Relaxed structures from a DFT study of B on As's site in GaAs (F-43m)

They can include metastable forms, forms that only their symmetry keeps from distorting, and reference structures, such as a clean host or a free molecule. Many lattices were held, and may come from another functional. Learned potentials proposed many of the starting structures, and made any amorphous part.

A supercell with the defect (107 As, 1 B and 108 Ga atoms), relaxed in r2SCAN:
216
Lattice="0 0 -17.0037 17.0042 0 0 0 -17.0043 0" pbc="T T T"
Ga 2.837 -14.19 -17.002
Ga 8.506 -8.506 -17.001
Ga 5.685 -5.685 -16.993
Ga 14.19 -2.836 -17.001
Ga 3.071 -3.071 -16.767
As 1.389 -15.619 -15.632
As 7.083 -15.586 -15.589
As 12.756 -15.59 -15.588
As 4.247 -12.755 -15.59
As 9.92 -12.754 -15.588
As 15.589 -12.756 -15.588
As 1.416 -9.922 -15.588
As 7.084 -9.921 -15.588
As 12.754 -9.92 -15.588
As 4.249 -7.088 -15.589
As 9.921 -7.084 -15.588
As 15.586 -7.083 -15.589
As 1.366 -4.266 -15.572
As 7.088 -4.249 -15.589
As 12.755 -4.248 -15.59
As 4.266 -1.366 -15.573
As 9.922 -1.416 -15.588
As 15.619 -1.388 -15.633
Ga 2.793 -16.972 -14.163
Ga 0.005 -14.192 -14.191
Ga 5.665 -14.166 -14.173
Ga 11.34 -14.173 -14.173
Ga 2.833 -11.342 -14.17
Ga 8.504 -11.338 -14.17
Ga 14.173 -11.34 -14.173
Ga -0.001 -8.504 -14.176
Ga 5.672 -8.507 -14.166
Ga 11.338 -8.504 -14.169
Ga 2.845 -5.685 -14.152
Ga 8.507 -5.672 -14.166
Ga 14.166 -5.665 -14.173
Ga 5.685 -2.845 -14.153
Ga 11.341 -2.833 -14.17
Ga 16.972 -2.792 -14.163
Ga 8.504 0.001 -14.176
Ga 14.192 -0.005 -14.191
As 4.249 -15.586 -12.755
As 9.919 -15.588 -12.755
As 15.588 -15.588 -12.756
As 1.414 -12.762 -12.762
As 7.085 -12.754 -12.753
As 12.753 -12.754 -12.754
As 4.25 -9.921 -12.754
As 9.919 -9.919 -12.753
As 15.588 -9.919 -12.754
As 7.085 -7.085 -12.753
As 12.754 -7.085 -12.753
As 9.921 -4.25 -12.754
As 15.586 -4.249 -12.755
As 12.762 -1.414 -12.762
As 1.412 -7.088 -12.75
As 4.249 -4.249 -12.75
As 1.415 -1.415 -12.747
As 7.088 -1.412 -12.75
Ga 16.999 -16.999 -11.331
Ga 2.831 -14.169 -11.335
Ga 8.502 -14.172 -11.336
Ga 14.172 -14.172 -11.338
Ga 0.002 -11.341 -11.34
Ga 5.668 -11.338 -11.334
Ga 11.337 -11.338 -11.336
Ga 2.837 -8.506 -11.332
Ga 8.504 -8.504 -11.334
Ga 14.172 -8.502 -11.335
Ga -0.001 -5.662 -11.334
Ga 5.672 -5.672 -11.331
Ga 11.338 -5.668 -11.334
Ga 2.831 -2.831 -11.328
Ga 8.506 -2.837 -11.332
Ga 14.169 -2.831 -11.335
Ga 5.661 0.001 -11.334
Ga 11.341 -0.002 -11.34
As 1.417 -15.587 -9.917
As 7.083 -15.588 -9.919
As 12.753 -15.588 -9.92
As 4.25 -12.754 -9.919
As 9.919 -12.753 -9.919
As 15.588 -12.753 -9.92
As 1.416 -9.92 -9.918
As 7.085 -9.919 -9.919
As 12.753 -9.919 -9.919
As 4.25 -7.084 -9.917
As 9.919 -7.085 -9.919
As 15.588 -7.083 -9.919
As 1.416 -4.25 -9.916
As 12.754 -4.25 -9.918
As 7.084 -4.25 -9.917
As 4.25 -1.416 -9.916
As 9.92 -1.416 -9.918
As 15.587 -1.417 -9.917
Ga 0 -14.17 -8.499
Ga 5.665 -14.173 -8.498
Ga 11.336 -14.171 -8.502
Ga 2.833 -11.34 -8.498
Ga 8.502 -11.337 -8.501
Ga 14.171 -11.336 -8.502
Ga 0.002 -8.498 -8.497
Ga 5.668 -8.504 -8.5
Ga 11.337 -8.502 -8.501
Ga 2.833 -5.668 -8.496
Ga 8.504 -5.668 -8.5
Ga 14.173 -5.665 -8.498
Ga 0.003 -2.829 -8.495
Ga 5.667 -2.833 -8.496
Ga 11.34 -2.833 -8.498
Ga 2.829 -0.003 -8.495
Ga 8.498 -0.002 -8.497
Ga 14.17 0 -8.499
As 4.25 -15.59 -7.082
As 9.918 -15.588 -7.085
As 15.586 -15.586 -7.085
As 1.418 -12.759 -7.08
As 7.084 -12.754 -7.085
As 12.752 -12.752 -7.086
As 4.25 -9.92 -7.084
As 9.919 -9.919 -7.085
As 15.588 -9.918 -7.085
As 1.414 -7.076 -7.076
As 7.085 -7.085 -7.084
As 12.754 -7.084 -7.085
As 9.92 -4.25 -7.084
As 4.247 -4.247 -7.083
As 15.59 -4.25 -7.082
As 1.417 -1.417 -7.075
As 7.076 -1.414 -7.076
As 12.759 -1.418 -7.079
Ga 16.998 -16.998 -5.655
Ga 2.833 -14.183 -5.655
Ga 8.5 -14.172 -5.666
Ga 14.17 -14.17 -5.669
Ga 0 -11.339 -5.668
Ga 5.665 -11.34 -5.665
Ga 11.336 -11.336 -5.667
Ga 2.831 -8.503 -5.669
Ga 8.502 -8.502 -5.666
Ga 14.172 -8.5 -5.666
Ga 5.665 -5.665 -5.672
Ga 11.34 -5.665 -5.665
Ga 8.502 -2.831 -5.669
Ga 14.185 -2.832 -5.653
Ga 11.339 0 -5.668
Ga 0.005 -5.647 -5.645
Ga 2.836 -2.837 -5.647
Ga 5.646 -0.006 -5.645
As 7.082 -15.588 -4.25
As 12.753 -15.586 -4.252
As 9.918 -12.753 -4.251
As 15.586 -12.753 -4.252
As 1.417 -9.921 -4.251
As 7.083 -9.919 -4.25
As 12.753 -9.918 -4.251
As 4.249 -7.083 -4.252
As 9.919 -7.083 -4.25
As 15.588 -7.082 -4.25
As 7.082 -4.249 -4.252
As 9.921 -1.417 -4.252
As 1.42 -15.603 -4.235
As 4.25 -12.756 -4.249
As 1.388 -4.204 -4.218
As 12.756 -4.25 -4.249
As 4.204 -1.388 -4.218
As 15.607 -1.421 -4.231
Ga 2.792 -5.675 -2.867
Ga 5.675 -2.792 -2.866
Ga 8.508 -16.999 -2.839
Ga 14.183 -16.998 -2.84
Ga 5.647 -14.193 -2.829
Ga 11.339 -14.17 -2.834
Ga 16.998 -14.183 -2.84
Ga 2.829 -11.343 -2.831
Ga 8.498 -11.341 -2.832
Ga 14.17 -11.339 -2.834
Ga 5.662 -8.504 -2.835
Ga 11.341 -8.498 -2.832
Ga 16.999 -8.508 -2.839
Ga 8.504 -5.662 -2.835
Ga 14.193 -5.647 -2.828
Ga 11.343 -2.829 -2.831
Ga 0.14 -2.676 -2.692
Ga 2.674 -0.139 -2.695
B 1.14 -1.139 -1.693
As 4.266 -4.266 -1.468
As 4.204 -15.62 -1.446
As 9.921 -15.587 -1.417
As 15.605 -15.605 -1.413
As 1.416 -12.763 -1.418
As 7.076 -12.762 -1.42
As 12.759 -12.759 -1.416
As 4.25 -9.922 -1.418
As 9.92 -9.92 -1.418
As 15.587 -9.921 -1.417
As 1.415 -7.092 -1.419
As 7.088 -7.088 -1.422
As 12.762 -7.076 -1.42
As 9.922 -4.25 -1.418
As 15.62 -4.205 -1.445
As 7.092 -1.415 -1.419
As 12.763 -1.417 -1.417
Ga 0.139 -0.139 -0.157
Ga 5.675 -16.972 -0.042
Ga 8.503 -14.169 -0.003
Ga 14.184 -14.184 -0.002
Ga 0.003 -11.344 -0.005
Ga 5.668 -11.342 -0.001
Ga 11.34 -11.34 -0.002
Ga 2.831 -8.51 -0.003
Ga 14.169 -8.503 -0.003
Ga 11.342 -5.668 -0.001
Ga 16.972 -5.676 -0.041
Ga 8.51 -2.831 -0.003
Ga 11.344 -0.003 -0.005
